Relaxed point defects in SbIn6As4Te2K (P-4m2)

Each is one defect in a periodic cell, named by the atoms that it adds and removes. Nearby atoms may have rearranged, and its site needn't be the most stable one. Unless it was free, the lattice is the bulk crystal's, which may come from another functional.

Te in place of one As atom (As39In60K10Sb10Te21, charge +1), relaxed in r2SCAN:
140
Lattice="-4.3875 13.1626 0 -13.1626 -4.3875 0 4.3875 0 23.1186" pbc="T T T"
In -10.971 0.229 1.559
In -15.355 8.543 1.559
In -6.567 0.022 1.726
In -2.208 -0.021 1.729
In -15.356 4.353 1.707
In -10.967 4.423 1.706
In -6.584 4.397 1.713
In -2.214 4.392 1.725
In -10.95 8.771 1.725
In -6.579 8.764 1.712
Te -10.969 -2.195 3.196
As -6.535 -2.186 3.215
As -10.974 2.245 3.247
As -6.59 2.207 3.228
As -2.24 2.187 3.217
As -15.35 6.53 3.25
As -10.955 6.593 3.235
As -6.581 6.581 3.228
As -2.206 6.57 3.236
As -6.575 10.954 3.227
In -13.183 2.199 4.735
In -8.768 2.207 4.737
In -13.14 6.571 4.734
In -8.763 6.583 4.745
In -4.399 6.579 4.744
In -4.398 10.954 4.736
In -4.417 2.194 4.753
In -8.748 10.964 4.752
In -8.585 -2.194 4.866
In -0.189 2.191 4.866
As -4.388 -0.003 6.243
As -13.163 4.385 6.24
As -8.778 4.39 6.241
As -4.398 4.388 6.242
As -8.765 8.773 6.244
As -4.385 8.771 6.24
As -13.174 0.023 6.266
As -8.77 0.026 6.263
As -0.003 -0.03 6.264
As -13.149 8.748 6.265
In -10.97 4.388 7.741
In -6.589 4.386 7.748
In -6.574 8.769 7.748
In -2.195 8.778 7.742
In -10.971 -0.006 7.76
In -6.567 0.013 7.765
In -2.209 -0.016 7.764
In -2.221 4.399 7.761
In -15.351 8.778 7.759
In -10.942 8.765 7.763
Te -10.97 -2.195 9.514
Te -6.585 -2.192 9.508
Te -10.966 2.196 9.505
Te -6.577 2.201 9.521
Te -2.193 2.192 9.504
Te -10.966 6.571 9.515
Te -6.582 6.578 9.509
Te -2.2 6.594 9.514
Te -6.584 10.958 9.519
Te -2.191 10.969 9.509
K -8.772 0.002 11.58
K -4.388 -0.004 11.584
K -0.001 0.001 11.581
K -13.162 4.385 11.58
K -8.773 4.392 11.584
K -4.391 4.382 11.582
K -0.003 4.39 11.576
K -13.159 8.764 11.576
K -8.773 8.774 11.583
K -4.387 8.775 11.584
Te -10.966 -2.198 13.608
Te -6.582 -2.203 13.61
Te -10.966 2.188 13.605
Te -6.579 2.181 13.611
Te -2.189 2.187 13.606
Te -10.967 6.577 13.611
Te -6.582 6.577 13.607
Te -2.194 6.574 13.607
Te -6.581 10.962 13.61
Te -2.193 10.967 13.604
In -8.775 -2.196 15.374
In -4.389 -2.192 15.373
In -8.774 2.193 15.372
In -4.382 2.191 15.37
In 0.002 2.195 15.371
In -13.163 6.582 15.37
In -8.773 6.582 15.373
In -4.389 6.578 15.37
In 0.001 6.584 15.368
In -4.385 10.969 15.37
As -8.777 0 16.869
As -4.385 0.001 16.871
As 0.002 0 16.868
As -8.775 4.387 16.869
As -4.384 4.384 16.866
As 0.002 4.39 16.864
As -13.164 8.773 16.87
As -8.775 8.776 16.869
As -4.39 8.773 16.865
As -0.003 8.776 16.867
In -10.971 0 18.361
In -6.582 0.008 18.358
In -2.191 -0.002 18.361
In 2.193 -0.002 18.361
In -10.972 4.387 18.357
In -6.577 4.384 18.356
In -2.189 4.391 18.357
In -10.969 8.764 18.358
In -6.581 8.776 18.36
In -2.198 8.767 18.358
As -6.58 -2.196 19.852
As -10.979 2.195 19.863
As -6.581 2.194 19.873
As -2.182 2.197 19.861
As 2.194 2.192 19.87
As -10.968 6.576 19.873
As -6.569 6.577 19.859
As -2.191 6.578 19.871
As -6.58 10.968 19.872
As -2.204 10.961 19.861
In -8.764 -2.197 21.352
In -4.399 -2.192 21.354
In -8.788 2.207 21.357
In -4.375 2.215 21.356
In 0.002 2.194 21.376
In -8.76 6.564 21.354
In -4.384 6.583 21.374
In -0.002 6.578 21.378
In -0.012 10.946 21.357
In -4.388 10.965 21.377
Sb -8.826 0.001 23.077
Sb -4.34 0.009 23.076
Sb 0.002 -0.002 23.105
Sb 4.339 -0.011 23.077
Sb -8.774 4.387 23.105
Sb -4.386 4.39 23.105
Sb -0.005 4.383 23.107
Sb -8.723 8.768 23.075
Sb -4.383 8.774 23.105
Sb 0.001 8.771 23.107

One K vacancy (As40In60K9Sb10Te20, charge -1), relaxed in r2SCAN:
139
Lattice="-4.3875 13.1626 0 -13.1626 -4.3875 0 4.3875 0 23.1186" pbc="T T T"
Sb -13.163 -0.006 0.003
Sb -8.773 -0.001 -0.002
Sb -4.387 -0.001 -0.002
Sb -8.774 4.388 0
Sb -13.163 8.775 0.004
Sb -4.391 8.775 0.001
Sb -4.389 13.16 0.001
In -10.966 -0.003 1.725
In -6.581 -0.001 1.726
In -2.195 0.001 1.727
In -15.359 4.392 1.726
In -10.971 4.39 1.723
In -6.578 4.387 1.724
In -2.195 4.387 1.727
In -15.359 8.776 1.728
In -10.967 8.778 1.728
In -6.586 8.779 1.725
As -10.972 -2.194 3.234
As -6.583 -2.192 3.236
As -10.969 2.194 3.224
As -6.575 2.194 3.23
As -2.191 2.194 3.233
As -15.363 6.583 3.234
As -10.976 6.583 3.23
As -6.584 6.583 3.225
As -2.196 6.583 3.227
As -6.584 10.97 3.233
In -8.779 -2.198 4.745
In -13.163 2.191 4.731
In -8.774 2.197 4.729
In -4.383 2.185 4.744
In -13.17 6.591 4.743
In -8.779 6.58 4.731
In -4.392 6.585 4.732
In -8.776 10.974 4.746
In -4.394 10.967 4.749
In 0 2.197 4.75
As -13.162 0.008 6.234
As -8.768 0.007 6.223
As -0.002 0 6.238
As -13.162 4.386 6.219
As -8.776 4.388 6.23
As -4.392 4.39 6.22
As -8.785 8.77 6.225
As -4.391 8.769 6.235
As -4.365 -0.002 6.253
As -13.189 8.777 6.252
In -10.958 -0.007 7.733
In -6.577 -0.002 7.73
In -10.976 4.39 7.73
In -6.579 4.386 7.731
In -2.204 4.381 7.732
In -10.978 8.782 7.729
In -6.594 8.785 7.734
In -2.187 8.784 7.734
In -2.168 -0.002 7.781
In -15.386 8.777 7.781
Te -10.998 -2.166 9.493
Te -6.583 -2.191 9.501
Te -10.972 2.201 9.495
Te -6.578 2.192 9.498
Te -2.169 2.219 9.49
Te -10.975 6.587 9.494
Te -6.577 6.577 9.495
Te -2.197 6.582 9.493
Te -6.551 10.943 9.495
Te -2.22 10.948 9.494
K -8.78 -0.019 11.563
K -4.28 -0.006 11.555
K -0.004 4.278 11.562
K -13.178 4.388 11.553
K -8.776 4.394 11.562
K -4.372 4.376 11.553
K -13.275 8.776 11.552
K -8.772 8.79 11.564
K -4.385 8.885 11.568
Te -10.946 -2.224 13.626
Te -6.581 -2.199 13.627
Te -10.972 2.187 13.624
Te -6.586 2.182 13.626
Te -2.219 2.155 13.625
Te -10.963 6.58 13.625
Te -6.58 6.581 13.621
Te -2.196 6.575 13.617
Te -6.603 10.991 13.63
Te -2.163 10.99 13.626
In -0.001 2.164 15.338
In -4.383 10.996 15.339
In -8.783 -2.187 15.385
In -4.38 -2.202 15.387
In -8.777 2.188 15.39
In -4.377 2.203 15.386
In -13.169 6.568 15.388
In -8.773 6.585 15.389
In -4.385 6.586 15.389
In -0.006 6.573 15.389
As -8.774 0.001 16.899
As -4.396 0.001 16.886
As -0.001 -0.001 16.882
As -8.776 4.387 16.89
As -4.394 4.394 16.896
As -0.001 4.362 16.866
As -13.156 8.773 16.885
As -8.778 8.772 16.899
As -4.386 8.797 16.866
As 0.005 8.764 16.897
In -10.977 -0.006 18.375
In -6.58 -0.001 18.389
In -2.197 -0.001 18.371
In 2.196 -0.002 18.37
In -10.967 4.382 18.39
In -6.585 4.39 18.389
In -2.188 4.382 18.373
In -10.972 8.771 18.388
In -6.573 8.78 18.374
In -2.201 8.775 18.375
As -6.581 -2.197 19.893
As -10.97 2.185 19.889
As -6.584 2.193 19.893
As -2.195 2.191 19.886
As 2.194 2.188 19.886
As -10.97 6.578 19.896
As -6.579 6.588 19.888
As -2.192 6.578 19.881
As -6.581 10.971 19.886
As -2.195 10.968 19.885
In -8.776 -2.197 21.394
In -4.385 -2.196 21.394
In -8.779 2.188 21.397
In -4.388 2.195 21.393
In 0 2.19 21.389
In -8.772 6.584 21.394
In -4.384 6.581 21.39
In -0.002 6.581 21.393
In -4.389 10.97 21.39
In -0.006 10.968 21.394
Sb -8.778 4.387 23.116
Sb 0.002 4.383 23.115
Sb -4.389 8.776 23.115
